Relaxed structures from a DFT study of these cases:
- dimethylbis(methylcyclopentadienyl)hafnium adsorbed on amorphous WO3 with 4.1 OH per nm² (a model of tungsten's native oxide)
- the reaction O-H* + Hf(MeCp)2Me2 → O-Hf(MeCp)2Me* + CH4 (Hf(MeCp)2Me2 = dimethylbis(methylcyclopentadienyl)hafnium) on amorphous WO3 with 4.1 OH per nm² (a model of tungsten's native oxide)
- the reaction Hf(MeCp)2Me2 → Hf(MeCp)2Me* + Me* (Hf(MeCp)2Me2 = dimethylbis(methylcyclopentadienyl)hafnium) on amorphous WO3 with 4.1 OH per nm² (a model of tungsten's native oxide)

They can include metastable forms and reference structures, such as a clean host or a free molecule. Learned potentials proposed many of the starting structures, and made any amorphous part.

A slab (C14H26HfO75W24), relaxed in r2SCAN+rVV10 with the first 41 atoms held:
140
Lattice="13 0 0 -6.5 11.2583 0 0 0 35" pbc="T T F"
O 9.265 6.312 6
O 4.03 7.802 6.834
O 5.082 1.396 6.901
O 6.802 7.093 6.996
W 8.525 6.497 7.505
O 9.619 2.319 7.848
W 5.19 7.299 7.954
O -4.59 11.031 8.09
O 8.461 4.839 8.161
O -3.351 7.589 8.39
W 5.209 1.922 8.495
O -0.436 8.037 8.542
O 4.078 3.421 8.591
O 6.772 2.964 8.651
O 0 2.267 8.779
O 4.562 5.848 8.786
O 1.914 5.646 9.039
W 8.707 3.062 9.056
O 5.324 8.605 9.173
O 6.236 0.538 9.312
O -2.498 9.728 9.434
O 3.776 1.086 9.534
O 7.17 6.813 9.628
W -1.751 8.041 9.59
W 3.144 4.679 9.686
W -3.952 10.958 9.659
O -5.116 9.355 10.006
O -2.032 6.262 10.066
O 8.383 1.628 10.191
O 9.856 3.882 10.182
O 2.038 3.284 10.321
W 0.402 2.379 10.408
O 1.269 0.734 10.642
O -0.513 4.042 10.75
W 6.707 8.163 10.662
W 7.045 0.512 11.014
O 11.819 1.503 11.228
O 2.555 7.682 11.188
O 1.342 10.29 11.179
O 3.686 5.254 11.292
O -0.996 8.367 11.286
O 5.69 9.837 11.308
W -1.931 4.936 11.442
O 5.266 7.305 11.637
O 5.386 0.147 11.755
O -3.497 10.386 11.78
O 9.23 5.709 12.022
O 7.744 7.871 12.194
W 5.138 11.237 12.223
O -1.008 6.109 12.432
W 3.572 7.047 12.38
O 7.236 1.676 12.505
O 3.264 1.686 12.574
O 3.48 10.987 12.702
O 0.588 2.724 12.832
O 10.646 3.732 12.774
W 3.885 0.15 12.936
W -0.716 8.178 13.177
O 1.004 8.771 13.301
W 8.755 6.798 13.351
O -2.721 7.698 13.357
O 2.331 6.033 13.491
O 3.586 8.462 13.567
O -1.39 9.688 13.733
O 6.139 11.188 13.675
O 4.639 5.867 14.102
O 7.262 5.885 14.068
O 5.294 0.946 14.235
W 6.797 1.902 14.333
O 6.115 3.507 14.337
O 7.929 0.058 14.419
O 8.659 2.894 14.385
O 2.588 3.552 14.447
W 2.358 9.794 14.394
W 0.722 3.205 14.502
O -3.752 10.956 14.497
O 11.041 1.822 14.632
O 9.709 5.452 14.622
W 10.19 3.712 14.683
O -0.789 4.214 14.722
H -0.809 6.223 14.728
O -0.532 7.157 14.751
O 8.209 8.227 14.821
W 3.061 5.276 15.082
O 3.959 10.511 15.316
O 0.493 1.747 15.483
W 6.08 5.482 15.457
W 11.761 0.491 15.643
W -4.678 9.831 15.579
O 1.803 9.068 15.82
O 1.303 4.674 15.972
O 4.428 4.628 16.135
O 2.779 6.73 16.147
O 6.693 10.471 16.124
O 7.06 1.843 16.225
O 6.061 6.958 16.291
H 0.687 5.301 16.377
O 10.3 3.541 16.533
O 7.133 4.512 16.635
H 7.201 3.529 16.662
H 2.042 7.089 16.687
H -0.418 9.978 16.668
H 7.169 1.034 16.756
H 10.63 2.761 17.026
O -3.742 9.631 16.986
O 11.353 1.078 17.204
H 0.145 7.548 17.173
H -2.672 7.231 17.385
C -0.254 10.454 17.624
H 1.964 10.323 17.884
H -1.85 5.806 18.042
C 0.573 7.467 18.177
H 1.615 7.811 18.172
H 9.437 6.056 18.344
C -2.602 6.569 18.25
C 1.005 10.639 18.267
H -2.307 10.983 18.271
H 0.533 6.436 18.538
C -1.25 10.972 18.478
H -3.458 9.187 19.256
C 7.287 0.022 19.51
C -2.281 7.326 19.498
C 5.887 0.195 19.649
Hf -0.334 8.952 19.629
C -2.787 8.597 19.859
H 8.574 1.576 20.181
C 8.339 0.538 20.432
H 2.761 11.221 20.353
H 5.396 0.667 20.488
H -0.889 5.972 20.582
C -1.451 6.894 20.564
H 2.3 8.994 20.624
C 1.344 8.731 21.091
C -2.28 8.94 21.14
H 1.412 7.686 21.412
H 8.011 0.516 21.472
C -1.463 7.875 21.58
H -2.5 9.844 21.689
H 1.258 9.335 22
H -0.918 7.832 22.509

A slab (C14H26HfO75W24), relaxed in r2SCAN+rVV10 with the first 41 atoms held:
140
Lattice="13 0 0 -6.5 11.2583 0 0 0 35" pbc="T T F"
O 9.265 6.312 6
O 4.03 7.802 6.834
O 5.082 1.396 6.901
O 6.802 7.093 6.996
W 8.525 6.497 7.505
O 9.619 2.319 7.848
W 5.19 7.299 7.954
O -4.59 11.031 8.09
O 8.461 4.839 8.161
O -3.351 7.589 8.39
W 5.209 1.922 8.495
O -0.436 8.037 8.542
O 4.078 3.421 8.591
O 6.772 2.964 8.651
O 0 2.267 8.779
O 4.562 5.848 8.786
O 1.914 5.646 9.039
W 8.707 3.062 9.056
O 5.324 8.605 9.173
O 6.236 0.538 9.312
O -2.498 9.728 9.434
O 3.776 1.086 9.534
O 7.17 6.813 9.628
W -1.751 8.041 9.59
W 3.144 4.679 9.686
W -3.952 10.958 9.659
O -5.116 9.355 10.006
O -2.032 6.262 10.066
O 8.383 1.628 10.191
O 9.856 3.882 10.182
O 2.038 3.284 10.321
W 0.402 2.379 10.408
O 1.269 0.734 10.642
O -0.513 4.042 10.75
W 6.707 8.163 10.662
W 7.045 0.512 11.014
O 11.819 1.503 11.228
O 2.555 7.682 11.188
O 1.342 10.29 11.179
O 3.686 5.254 11.292
O -0.996 8.367 11.286
O 5.625 9.836 11.282
W -1.921 4.953 11.434
O 5.255 7.293 11.651
O 5.384 0.214 11.794
O -3.479 10.445 11.812
O 9.253 5.689 12.072
O 7.729 7.866 12.205
W 5.088 11.224 12.203
O -1.008 6.105 12.434
W 3.583 7.027 12.357
O 7.29 1.663 12.541
O 3.41 10.956 12.724
O 3.236 1.711 12.793
O 0.612 2.66 12.779
O 10.714 3.743 12.834
W 3.901 0.155 13.003
W -0.835 8.203 13.192
O -2.694 7.717 13.342
O 0.999 8.878 13.325
O 2.283 5.988 13.425
W 8.732 6.783 13.379
O 3.593 8.462 13.565
O 6.125 11.126 13.622
O -1.385 9.741 13.814
O 4.564 5.932 14.122
O 7.176 5.969 14.084
W 2.326 9.818 14.207
O 5.32 0.993 14.291
W 6.834 1.923 14.342
O 8.78 2.758 14.415
O 6.176 3.542 14.37
O 7.919 0.058 14.505
W 0.38 2.9 14.477
O 11.475 1.974 14.613
O -3.728 10.867 14.56
W 10.226 3.728 14.695
O 9.643 5.418 14.667
H -0.58 6.17 14.657
O -0.358 7.116 14.747
O -0.727 4.31 14.845
O -4.662 8.154 14.941
O 1.944 3.762 15.026
W 2.951 5.331 15.051
O 3.957 10.66 15.245
O 0.664 1.43 15.521
W 6.013 5.535 15.476
W 11.886 0.386 15.693
W -4.638 9.769 15.666
O 1.945 9.004 15.84
H 2.085 8.024 15.912
O 4.34 4.697 16.127
O 6.634 10.25 16.145
O 2.231 6.452 16.155
O 7.115 1.877 16.258
O 5.999 7.005 16.326
H -0.062 7.27 16.288
H 7.742 1.248 16.631
O 10.328 3.488 16.554
H 7.173 3.592 16.653
O 7.074 4.571 16.672
H -1.902 6.037 16.8
H 10.703 2.709 17.012
H -2.226 7.787 17
O -3.736 9.636 17.108
O 11.419 1.05 17.21
H -0.161 10.257 17.238
H 0.229 4.631 17.33
O -0.245 7.195 17.279
C -1.666 6.931 17.374
H 2.507 11.022 17.435
H 3.31 8.967 17.72
H 3.714 7.33 18.226
C 0.016 10.051 18.286
C -0.007 4.369 18.364
H -1.909 6.762 18.42
H 0.332 3.344 18.532
H -1.09 4.384 18.472
C 3.174 8.234 18.516
C 2.327 11.195 18.498
H 8.609 0.999 18.655
H 2.792 5.146 18.732
Hf 1.014 7.82 18.947
H -1.898 9.113 18.923
C 1.193 10.372 19
H 3.26 10.982 19.017
C -0.898 9.432 19.174
C 0.658 5.291 19.33
C 2.045 5.535 19.411
H 3.682 8.633 19.403
C 1.024 9.885 20.323
C 0.039 6.041 20.364
C -0.279 9.334 20.434
C 2.297 6.368 20.528
H -1.019 6.054 20.586
H 3.265 6.719 20.845
C 1.061 6.682 21.122
H 1.754 9.965 21.116
H -0.72 8.912 21.322
H 0.916 7.282 22.006

A slab (C14H26HfO75W24), relaxed in r2SCAN+rVV10 with the first 41 atoms held:
140
Lattice="13 0 0 -6.5 11.2583 0 0 0 35" pbc="T T F"
O 9.265 6.312 6
O 4.03 7.802 6.834
O 5.082 1.396 6.901
O 6.802 7.093 6.996
W 8.525 6.497 7.505
O 9.619 2.319 7.848
W 5.19 7.299 7.954
O -4.59 11.031 8.09
O 8.461 4.839 8.161
O -3.351 7.589 8.39
W 5.209 1.922 8.495
O -0.436 8.037 8.542
O 4.078 3.421 8.591
O 6.772 2.964 8.651
O 0 2.267 8.779
O 4.562 5.848 8.786
O 1.914 5.646 9.039
W 8.707 3.062 9.056
O 5.324 8.605 9.173
O 6.236 0.538 9.312
O -2.498 9.728 9.434
O 3.776 1.086 9.534
O 7.17 6.813 9.628
W -1.751 8.041 9.59
W 3.144 4.679 9.686
W -3.952 10.958 9.659
O -5.116 9.355 10.006
O -2.032 6.262 10.066
O 8.383 1.628 10.191
O 9.856 3.882 10.182
O 2.038 3.284 10.321
W 0.402 2.379 10.408
O 1.269 0.734 10.642
O -0.513 4.042 10.75
W 6.707 8.163 10.662
W 7.045 0.512 11.014
O 11.819 1.503 11.228
O 2.555 7.682 11.188
O 1.342 10.29 11.179
O 3.686 5.254 11.292
O -0.996 8.367 11.286
O 5.632 9.833 11.288
W -1.911 4.963 11.441
O 5.261 7.293 11.642
O 5.379 0.236 11.793
O -3.483 10.452 11.813
O 9.257 5.692 12.065
O 7.741 7.869 12.203
W 5.085 11.224 12.203
O -1.002 6.122 12.449
W 3.584 7.024 12.354
O 7.318 1.64 12.551
O 3.409 10.945 12.727
O 3.235 1.72 12.796
O 0.595 2.634 12.773
O 10.731 3.759 12.843
W 3.897 0.162 13.002
W -0.793 8.211 13.199
O 0.995 8.852 13.336
O 2.284 5.955 13.397
W 8.745 6.797 13.369
O -2.7 7.72 13.356
O 3.593 8.439 13.566
O 6.119 11.132 13.626
O -1.39 9.749 13.777
O 4.576 5.901 14.08
O 7.195 5.967 14.073
W 2.353 9.822 14.239
O 5.322 1 14.302
W 6.841 1.923 14.342
O 6.198 3.546 14.326
O 8.801 2.769 14.427
O 7.894 0.028 14.535
W 0.374 2.876 14.472
O 11.457 1.974 14.62
O -3.73 10.876 14.564
W 10.239 3.741 14.709
O 9.658 5.432 14.667
H -0.647 6.26 14.803
O -0.417 7.205 14.833
O -0.692 4.304 14.853
O -4.712 8.172 14.908
O 1.984 3.672 14.981
W 2.97 5.252 14.993
O 3.935 10.636 15.234
W 6.013 5.53 15.451
O 0.63 1.415 15.551
W -4.681 9.778 15.643
W 11.855 0.385 15.704
H 2.007 7.919 15.833
O 1.974 8.907 15.847
O 4.369 4.638 16.075
O 2.224 6.338 16.102
O 6.589 10.236 16.144
O 7.126 1.944 16.247
O 5.939 7.003 16.298
H 0.013 7.717 16.404
O 10.36 3.528 16.57
H 7.204 3.612 16.627
O 7.09 4.592 16.644
H 7.654 1.258 16.688
H 10.666 2.721 17.027
O -3.803 9.613 17.094
O 11.345 1.025 17.218
H -0.172 5.594 17.195
H 0.772 10.835 17.198
H -1.622 11.163 17.231
H -1.727 6.467 17.299
O -0.017 7.652 17.4
H 2.52 10.769 17.507
H 3.607 8.071 17.556
C -0.705 6.413 17.677
C 1.544 10.827 17.984
C 4.909 0.271 18.258
H 5.576 1.131 18.296
H 3.9 0.615 18.498
C 3.192 8.029 18.55
H -2.284 8.689 18.531
H 7.962 0.49 18.563
H 2.169 6.06 18.573
H -0.716 6.264 18.753
Hf 0.88 8.933 18.947
C 2.431 6.969 19.093
C -1.179 10.47 19.228
C -1.621 9.131 19.258
H 3.829 9.967 19.431
C 3.309 9.029 19.539
C 2.062 7.301 20.419
C -1.051 8.484 20.383
C -0.326 10.649 20.352
H 6.681 0.309 20.609
H -1.235 7.469 20.7
C 2.608 8.59 20.685
H 0.731 5.681 20.899
C -0.267 9.441 21.075
C 1.383 6.4 21.398
H 2.536 9.122 21.622
H 2.128 5.827 21.957
H 0.264 9.278 21.998
H 0.789 6.954 22.126

A slab (C14H26HfO75W24), relaxed in r2SCAN+rVV10 with the first 41 atoms held:
140
Lattice="13 0 0 -6.5 11.2583 0 0 0 35" pbc="T T F"
O 9.265 6.312 6
O 4.03 7.802 6.834
O 5.082 1.396 6.901
O 6.802 7.093 6.996
W 8.525 6.497 7.505
O 9.619 2.319 7.848
W 5.19 7.299 7.954
O -4.59 11.031 8.09
O 8.461 4.839 8.161
O -3.351 7.589 8.39
W 5.209 1.922 8.495
O -0.436 8.037 8.542
O 4.078 3.421 8.591
O 6.772 2.964 8.651
O 0 2.267 8.779
O 4.562 5.848 8.786
O 1.914 5.646 9.039
W 8.707 3.062 9.056
O 5.324 8.605 9.173
O 6.236 0.538 9.312
O -2.498 9.728 9.434
O 3.776 1.086 9.534
O 7.17 6.813 9.628
W -1.751 8.041 9.59
W 3.144 4.679 9.686
W -3.952 10.958 9.659
O -5.116 9.355 10.006
O -2.032 6.262 10.066
O 8.383 1.628 10.191
O 9.856 3.882 10.182
O 2.038 3.284 10.321
W 0.402 2.379 10.408
O 1.269 0.734 10.642
O -0.513 4.042 10.75
W 6.707 8.163 10.662
W 7.045 0.512 11.014
O 11.819 1.503 11.228
O 2.555 7.682 11.188
O 1.342 10.29 11.179
O 3.686 5.254 11.292
O -0.996 8.367 11.286
O 5.68 9.837 11.307
W -1.931 4.937 11.446
O 5.27 7.299 11.635
O 5.387 0.157 11.756
O -3.492 10.38 11.783
O 9.235 5.726 12.023
O 7.744 7.882 12.2
W 5.129 11.238 12.22
O -1.001 6.108 12.42
W 3.576 7.046 12.378
O 7.261 1.662 12.513
O 3.251 1.676 12.582
O 3.468 10.987 12.719
O 0.571 2.721 12.827
O 10.628 3.741 12.782
W 3.885 0.145 12.943
W -0.688 8.19 13.166
O 1.033 8.798 13.282
W 8.768 6.813 13.356
O -2.701 7.7 13.365
O 2.33 6.086 13.53
O 3.618 8.481 13.546
O -1.372 9.689 13.737
O 6.137 11.201 13.66
O 4.637 5.856 14.101
O 7.269 5.891 14.07
O 5.301 0.956 14.221
W 6.8 1.912 14.334
O 6.114 3.515 14.319
O 7.928 0.035 14.429
O 8.66 2.891 14.439
O 2.563 3.582 14.403
W 2.393 9.813 14.37
W 0.721 3.213 14.493
O -3.728 10.95 14.517
O 11.055 1.847 14.637
O 9.704 5.463 14.625
W 10.198 3.727 14.701
O -0.784 4.238 14.71
H -0.717 6.207 14.717
O -0.462 7.148 14.699
O 8.236 8.224 14.845
W 3.048 5.3 15.114
O 3.969 10.536 15.306
W 6.075 5.48 15.439
O 0.507 1.751 15.481
W 11.778 0.516 15.649
W -4.669 9.834 15.599
O 1.872 9.01 15.803
O 1.313 4.671 15.992
O 4.41 4.629 16.14
H 2.348 7.634 16.119
O 6.692 10.474 16.11
O 7.015 1.766 16.224
O 2.817 6.747 16.194
O 6.066 6.95 16.286
O 10.327 3.58 16.548
H 0.725 5.277 16.476
O 7.098 4.488 16.632
H -2.166 7.624 16.57
H 6.862 0.921 16.692
H 7.137 3.508 16.681
H -0.926 10.064 16.671
H 0.469 7.56 16.992
O -3.77 9.643 17.028
H 10.665 2.82 17.062
O 11.372 1.095 17.208
C -1.677 7.212 17.439
C -0.274 7.14 17.647
C -0.569 10.32 17.674
H 0.53 10.302 17.656
H 5.581 0.068 17.925
H 8.622 7.106 18.08
H 8.978 5.403 18.321
C -2.331 6.669 18.563
C 9.205 6.409 18.684
C -0.056 6.553 18.915
H 3.45 0.035 19.093
Hf -1.094 8.805 19.303
H 0.902 6.379 19.379
C -1.321 6.288 19.488
H 1.706 8.706 19.532
H -4.184 8.93 19.58
H 8.859 6.473 19.718
H 6.034 1.081 19.933
C -2.759 10.608 19.874
C -3.352 9.35 20.122
C 0.93 8.958 20.264
H -1.496 5.831 20.451
H 1.12 9.982 20.602
C -1.704 10.803 20.796
C 5.664 0.754 20.907
H 1.083 8.304 21.128
C -2.662 8.754 21.208
H 5.104 1.589 21.337
H 6.523 0.565 21.549
H -2.878 7.793 21.649
C -1.648 9.65 21.616
H -0.932 9.484 22.407

A slab (C14H26HfO75W24), relaxed in r2SCAN+rVV10 with the first 41 atoms held:
140
Lattice="13 0 0 -6.5 11.2583 0 0 0 35" pbc="T T F"
O 9.265 6.312 6
O 4.03 7.802 6.834
O 5.082 1.396 6.901
O 6.802 7.093 6.996
W 8.525 6.497 7.505
O 9.619 2.319 7.848
W 5.19 7.299 7.954
O -4.59 11.031 8.09
O 8.461 4.839 8.161
O -3.351 7.589 8.39
W 5.209 1.922 8.495
O -0.436 8.037 8.542
O 4.078 3.421 8.591
O 6.772 2.964 8.651
O 0 2.267 8.779
O 4.562 5.848 8.786
O 1.914 5.646 9.039
W 8.707 3.062 9.056
O 5.324 8.605 9.173
O 6.236 0.538 9.312
O -2.498 9.728 9.434
O 3.776 1.086 9.534
O 7.17 6.813 9.628
W -1.751 8.041 9.59
W 3.144 4.679 9.686
W -3.952 10.958 9.659
O -5.116 9.355 10.006
O -2.032 6.262 10.066
O 8.383 1.628 10.191
O 9.856 3.882 10.182
O 2.038 3.284 10.321
W 0.402 2.379 10.408
O 1.269 0.734 10.642
O -0.513 4.042 10.75
W 6.707 8.163 10.662
W 7.045 0.512 11.014
O 11.819 1.503 11.228
O 2.555 7.682 11.188
O 1.342 10.29 11.179
O 3.686 5.254 11.292
O -0.996 8.367 11.286
O 5.682 9.839 11.309
W -1.929 4.938 11.446
O 5.27 7.301 11.634
O 5.387 0.155 11.754
O -3.493 10.387 11.781
O 9.235 5.717 12.02
O 7.744 7.878 12.194
W 5.13 11.24 12.221
O -1.001 6.108 12.427
W 3.575 7.042 12.376
O 7.255 1.657 12.519
O 3.26 1.688 12.575
O 3.468 10.987 12.715
O 0.567 2.727 12.84
O 10.638 3.738 12.779
W 3.885 0.154 12.939
W -0.701 8.188 13.171
O 1.023 8.792 13.275
W 8.765 6.808 13.35
O -2.71 7.705 13.352
O 2.334 6.075 13.521
O 3.614 8.476 13.547
O -1.378 9.692 13.737
O 6.135 11.199 13.665
O 4.646 5.844 14.087
O 7.268 5.886 14.057
O 5.297 0.95 14.229
W 6.803 1.901 14.343
O 6.116 3.502 14.342
O 7.928 0.034 14.441
O 8.661 2.894 14.409
O 2.565 3.571 14.426
W 2.385 9.801 14.362
W 0.717 3.222 14.505
O -3.747 10.959 14.5
O 11.044 1.836 14.637
O 9.704 5.464 14.622
W 10.193 3.727 14.694
O -0.795 4.238 14.722
H -0.729 6.217 14.733
O -0.5 7.165 14.727
O 8.216 8.229 14.82
W 3.063 5.293 15.109
O 3.958 10.521 15.313
W 6.081 5.488 15.438
O 0.49 1.76 15.488
W 11.765 0.507 15.649
W -4.678 9.834 15.579
O 1.842 8.99 15.777
O 1.312 4.713 15.978
O 4.423 4.638 16.147
H 2.283 7.586 16.122
O 6.691 10.478 16.114
O 7.046 1.801 16.234
O 2.849 6.761 16.162
O 6.058 6.97 16.262
O 10.306 3.561 16.542
H 0.755 5.347 16.467
O 7.126 4.522 16.63
H 7.114 0.974 16.743
H 7.188 3.543 16.682
H -0.375 9.816 16.657
H 10.631 2.788 17.046
O -3.753 9.636 16.991
H -0.609 7.241 17.128
O 11.348 1.079 17.21
H -3.28 7.226 17.582
C -0.215 10.267 17.626
H 1.026 7.308 17.816
H 1.962 9.926 17.994
C -0.031 7.16 18.053
H -2.578 5.74 18.233
H -2.249 10.954 18.197
C 1.017 10.322 18.334
C -1.207 10.847 18.449
H -0.162 6.158 18.475
C -3.211 6.595 18.469
H 8.785 6.213 18.674
H -3.629 9.352 19.406
C -2.693 7.356 19.646
Hf -0.545 8.732 19.594
C 0.795 10.95 19.583
C -0.586 11.253 19.656
C -3.003 8.695 19.987
H 8.742 1.057 20.342
H 2.13 8.345 20.35
H 5.428 0.493 20.482
C 8.339 0.068 20.579
H 2.67 10.623 20.576
H -1.412 5.867 20.687
C -1.854 6.853 20.672
C 1.193 8.21 20.901
H 1.128 7.154 21.187
C -2.376 9.003 21.224
H 7.931 0.111 21.589
C -1.672 7.856 21.649
H 1.282 8.784 21.83
H -2.444 9.941 21.754
H -1.074 7.769 22.542

A slab (C14H26HfO75W24), relaxed in r2SCAN+rVV10 with the first 41 atoms held:
140
Lattice="13 0 0 -6.5 11.2583 0 0 0 35" pbc="T T F"
O 9.265 6.312 6
O 4.03 7.802 6.834
O 5.082 1.396 6.901
O 6.802 7.093 6.996
W 8.525 6.497 7.505
O 9.619 2.319 7.848
W 5.19 7.299 7.954
O -4.59 11.031 8.09
O 8.461 4.839 8.161
O -3.351 7.589 8.39
W 5.209 1.922 8.495
O -0.436 8.037 8.542
O 4.078 3.421 8.591
O 6.772 2.964 8.651
O 0 2.267 8.779
O 4.562 5.848 8.786
O 1.914 5.646 9.039
W 8.707 3.062 9.056
O 5.324 8.605 9.173
O 6.236 0.538 9.312
O -2.498 9.728 9.434
O 3.776 1.086 9.534
O 7.17 6.813 9.628
W -1.751 8.041 9.59
W 3.144 4.679 9.686
W -3.952 10.958 9.659
O -5.116 9.355 10.006
O -2.032 6.262 10.066
O 8.383 1.628 10.191
O 9.856 3.882 10.182
O 2.038 3.284 10.321
W 0.402 2.379 10.408
O 1.269 0.734 10.642
O -0.513 4.042 10.75
W 6.707 8.163 10.662
W 7.045 0.512 11.014
O 11.819 1.503 11.228
O 2.555 7.682 11.188
O 1.342 10.29 11.179
O 3.686 5.254 11.292
O -0.996 8.367 11.286
O 5.681 9.839 11.31
W -1.93 4.938 11.446
O 5.269 7.301 11.634
O 5.386 0.156 11.754
O -3.494 10.388 11.782
O 9.235 5.719 12.019
O 7.745 7.878 12.193
W 5.128 11.239 12.222
O -1.001 6.109 12.427
W 3.575 7.042 12.376
O 7.256 1.657 12.519
O 3.259 1.687 12.578
O 3.466 10.988 12.715
O 0.568 2.73 12.845
O 10.638 3.739 12.78
W 3.886 0.153 12.94
W -0.701 8.188 13.171
O 1.023 8.793 13.274
W 8.764 6.808 13.35
O -2.71 7.704 13.353
O 2.334 6.075 13.522
O 3.615 8.479 13.545
O -1.377 9.692 13.737
O 6.133 11.2 13.666
O 4.645 5.843 14.088
O 7.267 5.884 14.057
O 5.299 0.949 14.23
W 6.803 1.903 14.343
O 6.115 3.504 14.341
O 7.927 0.034 14.441
O 8.661 2.895 14.41
O 2.565 3.571 14.432
W 2.384 9.802 14.361
W 0.716 3.223 14.511
O -3.744 10.956 14.504
O 11.042 1.836 14.64
O 9.704 5.465 14.623
W 10.192 3.728 14.695
O -0.796 4.238 14.725
H -0.73 6.218 14.734
O -0.498 7.166 14.726
O 8.212 8.229 14.817
W 3.062 5.295 15.111
O 3.958 10.522 15.311
W 6.081 5.488 15.439
O 0.489 1.761 15.495
W -4.679 9.832 15.58
W 11.764 0.507 15.651
O 1.841 8.988 15.775
O 1.308 4.716 15.979
O 4.423 4.637 16.146
H 2.289 7.59 16.12
O 6.69 10.479 16.114
O 7.047 1.803 16.233
O 2.848 6.76 16.169
O 6.06 6.97 16.264
O 10.303 3.563 16.543
H 0.746 5.351 16.459
O 7.126 4.522 16.63
H -0.399 9.822 16.639
H 7.111 0.976 16.743
H 7.188 3.543 16.682
H 10.628 2.79 17.048
O -3.758 9.627 16.994
O 11.348 1.08 17.212
H -0.741 7.23 17.152
C -0.238 10.281 17.603
H -3.378 7.22 17.665
H 0.934 7.346 17.727
C -0.102 7.183 18.038
H 1.941 9.945 17.968
H -2.27 10.972 18.175
H -2.609 5.759 18.297
C 0.997 10.345 18.306
C -1.228 10.869 18.424
H -0.186 6.188 18.489
C -3.254 6.599 18.553
H 8.762 6.193 18.805
H -3.649 9.377 19.436
C 0.779 10.984 19.55
C 5.898 0.029 19.625
Hf -0.561 8.766 19.584
C -2.708 7.386 19.7
C -3.012 8.732 20.019
H 8.73 1.095 20.296
H 2.127 8.36 20.277
H 5.414 0.536 20.447
C 8.326 0.109 20.541
H 2.656 10.661 20.541
H -1.407 5.919 20.746
C -1.85 6.904 20.719
C 1.203 8.236 20.853
H 1.137 7.183 21.148
C -2.364 9.064 21.239
H 7.921 0.16 21.552
C -1.651 7.926 21.674
H 1.32 8.815 21.774
H -2.424 10.012 21.752
H -1.037 7.857 22.557

A slab (C14H26HfO75W24), relaxed in r2SCAN+rVV10 with the first 41 atoms held:
140
Lattice="13 0 0 -6.5 11.2583 0 0 0 35" pbc="T T F"
O 9.265 6.312 6
O 4.03 7.802 6.834
O 5.082 1.396 6.901
O 6.802 7.093 6.996
W 8.525 6.497 7.505
O 9.619 2.319 7.848
W 5.19 7.299 7.954
O -4.59 11.031 8.09
O 8.461 4.839 8.161
O -3.351 7.589 8.39
W 5.209 1.922 8.495
O -0.436 8.037 8.542
O 4.078 3.421 8.591
O 6.772 2.964 8.651
O 0 2.267 8.779
O 4.562 5.848 8.786
O 1.914 5.646 9.039
W 8.707 3.062 9.056
O 5.324 8.605 9.173
O 6.236 0.538 9.312
O -2.498 9.728 9.434
O 3.776 1.086 9.534
O 7.17 6.813 9.628
W -1.751 8.041 9.59
W 3.144 4.679 9.686
W -3.952 10.958 9.659
O -5.116 9.355 10.006
O -2.032 6.262 10.066
O 8.383 1.628 10.191
O 9.856 3.882 10.182
O 2.038 3.284 10.321
W 0.402 2.379 10.408
O 1.269 0.734 10.642
O -0.513 4.042 10.75
W 6.707 8.163 10.662
W 7.045 0.512 11.014
O 11.819 1.503 11.228
O 2.555 7.682 11.188
O 1.342 10.29 11.179
O 3.686 5.254 11.292
O -0.996 8.367 11.286
O 5.65 9.799 11.28
W -1.921 4.938 11.442
O 5.282 7.272 11.62
O 5.412 0.179 11.805
O -3.466 10.384 11.808
O 9.237 5.71 12.023
W 5.066 11.225 12.142
O 7.744 7.89 12.235
O -0.988 6.11 12.413
W 3.587 7.048 12.369
O 7.325 1.665 12.528
O 3.236 1.637 12.684
O 3.411 11.008 12.707
O 0.594 2.731 12.755
O 10.665 3.729 12.77
W 3.856 0.101 13.047
W -0.648 8.197 13.16
W 8.8 6.805 13.349
O -2.691 7.722 13.332
O 1.068 8.813 13.278
O 12.609 0.058 13.524
O 3.671 8.503 13.506
O 2.346 6.129 13.552
O -1.322 9.68 13.77
O 4.66 5.852 14.096
O 7.291 5.914 14.088
O 5.343 0.954 14.256
W 6.839 1.907 14.318
O 6.158 3.515 14.331
O 2.602 3.619 14.318
O 8.718 2.903 14.42
W 0.77 3.225 14.419
W 2.461 9.836 14.351
O 7.953 0.033 14.495
O 9.758 5.454 14.603
H -0.613 6.17 14.629
O -3.68 10.887 14.619
O 11.121 1.89 14.704
W 10.257 3.708 14.69
O -0.71 4.276 14.664
O -0.43 7.131 14.687
W 3.084 5.295 15.106
O -4.593 8.089 15.07
O 4.047 10.549 15.25
O 0.595 1.772 15.415
W 6.098 5.462 15.439
W 11.931 0.473 15.579
O 6.857 10.479 15.703
O 1.997 8.968 15.771
W -4.448 9.652 15.852
O 1.38 4.602 16.002
O 4.438 4.592 16.125
H 2.415 7.621 16.1
O 7.145 1.859 16.221
O 2.82 6.702 16.236
O 6.026 6.921 16.306
H -2.05 6.93 16.401
H 0.785 5.2 16.474
H -0.071 9.989 16.47
H 7.363 1.01 16.634
H 7.265 3.528 16.64
O 10.395 3.63 16.564
O 7.153 4.507 16.634
O -2.943 9.576 16.859
H 10.779 2.873 17.038
H 0.447 7.636 17.08
O 11.639 0.934 17.207
C -1.66 7.009 17.404
H 6.099 0.12 17.525
H 6.723 8.712 17.536
C -0.088 10.332 17.507
H 8.596 6.616 17.779
C -0.342 7.369 17.763
C 7.582 9.342 17.779
H 0.92 10.236 17.916
H -5.809 10.279 18.178
H -4.797 8.851 18.525
Hf -1.762 9.262 18.505
H 9.189 5.198 18.609
C 9.182 6.291 18.639
C -2.417 6.801 18.585
H 4.573 1.222 18.89
C -0.275 7.404 19.178
H -4.207 11.14 19.218
C 4.435 0.352 19.517
H 8.664 6.601 19.548
H 7.201 0.757 19.603
C -1.55 7.043 19.678
C -3.266 10.902 19.686
H 0.594 7.661 19.766
C -1.052 10.985 20.29
C 6.844 0.218 20.48
C -3.013 9.803 20.542
H -1.827 6.963 20.719
H 1.036 10.659 20.684
H -3.736 9.075 20.878
C -1.646 9.872 20.925
H 6.886 0.907 21.328
H -1.138 9.194 21.595
